Relaxed structures: Pd3CuAu2In6

In Pd3CuAu2In6, every Au atom was replaced by Co or Ni. Each began in the structure of Pd3CuAu2In6, and the atoms and the lattice relaxed within its symmetry.

Pd3CuAu2In6 (R-3), relaxed in OFR2 (VASP):
{"group": "R-3", "cell": {"a": 7.257, "c": 16.1}, "sites": [["Au", "6c", 0, 0, 0.1678], ["Cu", "3b", 0, 0, 0.5], ["In", "18f", 0.0002, 0.6718, 0.4138], ["Pd", "3a", 0, 0, 0], ["Pd", "6c", 0, 0, 0.3373]]}

Pd3Co2CuIn6 (R-3), relaxed in PBEsol (our DFT code):
{"group": "R-3", "cell": {"a": 6.938, "c": 16.031}, "sites": [["Co", "6c", 0, 0, 0.1678], ["Cu", "3b", 0, 0, 0.5], ["In", "18f", 0.0009, 0.6577, 0.4228], ["Pd", "3a", 0, 0, 0], ["Pd", "6c", 0, 0, 0.3365]]}

Pd3Co2CuIn6 (R-3), relaxed in HSE06 (our DFT code):
{"group": "R-3", "cell": {"a": 6.875, "c": 16.661}, "sites": [["Co", "6c", 0, 0, 0.1669], ["Cu", "3b", 0, 0, 0.5], ["In", "18f", 0.003, 0.6531, 0.4231], ["Pd", "3a", 0, 0, 0], ["Pd", "6c", 0, 0, 0.3391]]}

Pd3CuNi2In6 (R-3), relaxed in PBEsol (our DFT code):
{"group": "R-3", "cell": {"a": 7.024, "c": 15.729}, "sites": [["Cu", "3b", 0, 0, 0.5], ["In", "18f", 0.0021, 0.6594, 0.4217], ["Ni", "6c", 0, 0, 0.1668], ["Pd", "3a", 0, 0, 0], ["Pd", "6c", 0, 0, 0.3365]]}

Pd3CuNi2In6 (R-3), relaxed in OFR2 (VASP):
{"group": "R-3", "cell": {"a": 7.028, "c": 15.758}, "sites": [["Cu", "3b", 0, 0, 0.5], ["In", "18f", 0.0023, 0.6592, 0.4218], ["Ni", "6c", 0, 0, 0.1668], ["Pd", "3a", 0, 0, 0], ["Pd", "6c", 0, 0, 0.3366]]}

Pd3CuNi2In6 (R-3), relaxed in HSE06 (our DFT code):
{"group": "R-3", "cell": {"a": 7.053, "c": 16.024}, "sites": [["Cu", "3b", 0, 0, 0.5], ["In", "18f", 0.0036, 0.6568, 0.4214], ["Ni", "6c", 0, 0, 0.1664], ["Pd", "3a", 0, 0, 0], ["Pd", "6c", 0, 0, 0.3378]]}

Pd3CuNi2In6 (R-3), held on the lattice of Pd3CuAu2In6, relaxed in r2SCAN (our DFT code):
{"group": "R-3", "cell": {"a": 7.295, "c": 16.208}, "sites": [["Cu", "3b", 0, 0, 0.5], ["In", "18f", 0.0031, 0.6564, 0.421], ["Ni", "6c", 0, 0, 0.1666], ["Pd", "3a", 0, 0, 0], ["Pd", "6c", 0, 0, 0.3375]]}

Pd3CuNi2In6 (R-3), held on the lattice of Pd3CuAu2In6, relaxed in PBEsol (our DFT code):
{"group": "R-3", "cell": {"a": 7.251, "c": 16.08}, "sites": [["Cu", "3b", 0, 0, 0.5], ["In", "18f", 0.0026, 0.6573, 0.4207], ["Ni", "6c", 0, 0, 0.1667], ["Pd", "3a", 0, 0, 0], ["Pd", "6c", 0, 0, 0.337]]}

Pd3CuNi2In6 (R-3), held on the lattice of Pd3CuAu2In6, relaxed in HSE06 (our DFT code):
{"group": "R-3", "cell": {"a": 7.308, "c": 16.302}, "sites": [["Cu", "3b", 0, 0, 0.5], ["In", "18f", 0.0042, 0.6537, 0.4203], ["Ni", "6c", 0, 0, 0.1663], ["Pd", "3a", 0, 0, 0], ["Pd", "6c", 0, 0, 0.3383]]}
